Relaxed structures from a DFT study of these cases:
- bulk polar (Pca21) Hf0.5Zr0.5O2; ordered alloy, stress-free
- bulk fcc Pt; stress-free
- a shorted capacitor of polar (Pca21) Hf0.5Zr0.5O2 (111) between Pt(111) electrodes; 4 cation planes thick, ordered alloy, fcc Pt strained to fit the film, abrupt single-domain model

They can include metastable forms, forms that only their symmetry keeps from distorting, and reference structures, such as a clean host or a free molecule. Many lattices were held, and may come from another functional. Learned potentials proposed many of the starting structures, and made any amorphous part.

A periodic stack of film and electrode (8 Hf, 32 O, 35 Pt and 8 Zr atoms), relaxed in r2SCAN+rVV10 with its third lattice vector free:
83
Lattice="-3.4862 6.227 0 -7.2698 0 0 1.5481 -0.5449 24.2245" pbc="T T T"
Zr -5.4 2.925 0.03
Hf -1.898 2.984 0.183
O -3.64 1.751 0.554
O -9.264 5.065 0.937
O -7.218 2.793 1.011
O -0.84 0.145 1.711
O -4.816 3.464 1.996
O -7.05 5.964 2.12
O -2.091 2.953 2.323
O -5.695 0.919 2.77
Hf -3.754 1.762 2.792
Zr -7.495 1.846 2.905
Zr -8.893 5.015 3.007
Hf -5.381 5.099 3.093
O -7.146 3.858 3.54
O -1.964 0.942 3.836
O -3.445 4.868 3.912
O -4.326 2.277 4.678
O -8.278 5.617 4.95
O -7.031 1.848 5.09
O -5.554 5.071 5.237
O -1.909 3.035 5.687
Hf -7.232 3.893 5.734
Zr -3.726 3.953 5.844
Zr -1.603 0.907 5.943
Hf -5.357 0.986 6.07
O -3.337 5.971 6.505
O -5.463 3.089 6.818
O -3.408 0.786 6.859
O -7.898 4.517 7.525
O -0.896 1.554 7.88
O -3.286 3.979 8.007
O -5.537 1.002 8.232
O -5.339 5.277 8.583
Hf -3.441 6.028 8.688
Zr -3.722 -0.179 8.837
Zr -5.031 3.035 8.894
Hf -1.605 3.111 8.916
O -3.268 1.865 9.309
O -6.938 3.386 9.616
O -9.007 5.142 9.661
Pt -0.36 0.646 11.411
Pt -4.399 4.224 11.529
Pt -2.942 -0.222 11.646
Pt -5.005 1.558 11.637
Pt -2.383 2.397 11.661
Pt -6.985 3.329 11.688
Pt -9.087 5.152 11.723
Pt -6.387 -0.014 14.035
Pt -7.841 4.427 14.043
Pt -3.758 0.874 14.077
Pt -1.152 1.757 14.074
Pt -5.812 2.66 14.054
Pt -3.198 3.543 14.053
Pt -5.202 5.332 14.061
Pt -2.66 0.066 16.449
Pt -0.06 0.97 16.442
Pt -4.71 1.858 16.422
Pt -6.734 3.63 16.408
Pt -4.089 4.512 16.431
Pt -8.762 5.405 16.419
Pt -2.08 2.727 16.513
Pt -6.247 0.139 18.772
Pt -3.628 1.001 18.798
Pt -5.655 2.796 18.789
Pt -3.041 3.684 18.834
Pt -7.68 4.551 18.77
Pt -5.072 5.464 18.8
Pt -1.016 1.889 18.951
Pt -6.591 3.735 21.126
Pt -8.614 5.558 21.14
Pt -4.534 1.963 21.214
Pt -3.99 4.622 21.206
Pt -2.526 0.171 21.284
Pt 0.076 1.043 21.258
Pt -1.944 2.861 21.306
O -6.572 3.713 23.142
O 0.249 0.813 23.337
O -2.009 3.359 23.439
O -4.305 0.388 23.761
O -4.176 4.505 23.969
Hf -2.218 5.393 24.054
Zr -6.047 5.419 24.209
